Relaxed point defects in BaTaO3 (Pm-3m)

Each is one defect in a periodic cell, named by the atoms that it adds and removes. Nearby atoms may have rearranged, and its site needn't be the most stable one. Unless it was free, the lattice is the bulk crystal's, which may come from another functional.

One O vacancy (Ba12O35Ta12), relaxed in r2SCAN:
59
Lattice="4.092 8.1841 4.092 4.092 4.092 -8.1841 -8.1841 4.092 4.092" pbc="T T T"
O 2.063 4.094 -6.137
Ta 2.061 6.14 -6.138
Ba 0.004 4.095 -4.093
O 2.065 6.139 -4.095
Ba 0 8.184 -4.092
Ba 4.091 8.181 -4.094
O 6.138 10.23 -4.092
O 0.003 6.153 -2.062
O 2.046 4.092 -2.046
Ta -2.042 6.139 -2.048
Ta 2.04 6.141 -2.049
O -2.063 8.186 -2.047
O 2.048 8.183 -2.045
Ta -2.061 10.228 -2.046
O 0.005 10.227 -2.05
Ta 2.039 10.232 -2.045
O 4.097 10.245 -2.035
Ta 6.139 10.231 -2.041
O 2.046 12.276 -2.046
Ba 0.001 0.003 0.002
O -2.029 2.048 0.004
Ba -4.085 4.089 0.004
Ba -0.001 4.089 0.002
O -6.132 6.136 -0.003
O -2.046 6.138 0
O 2.04 6.14 0.003
Ba -4.091 8.188 -0.002
Ba -0.007 8.187 -0.004
Ba 4.092 8.184 0
O -2.063 10.228 -0.004
O 2.043 10.231 0
Ba -0.005 12.274 -0.005
O 2.042 14.32 0.001
O -4.097 2.049 2.05
O -6.14 4.093 2.045
O -2.029 4.09 2.047
O 2.03 4.09 2.045
Ta -6.132 6.136 2.049
Ta -2.05 6.137 2.048
Ta 2.045 6.137 2.041
O 0.005 6.159 2.046
O -2.049 8.186 2.048
O 2.048 8.187 2.044
Ta -2.041 10.228 2.049
O 0 10.23 2.046
Ta 2.041 10.232 2.043
O 4.095 10.233 2.028
O -2.048 12.274 2.048
O 2.049 12.274 2.044
O -0.005 14.301 2.047
O -4.095 6.123 2.062
O -4.095 10.227 2.065
O -6.157 6.137 4.095
O -2.042 6.14 4.091
Ba -4.096 8.181 4.093
Ba 0.005 8.186 4.097
O -2.043 10.229 4.092
O -4.097 10.215 6.127
Ta -2.039 10.228 6.137
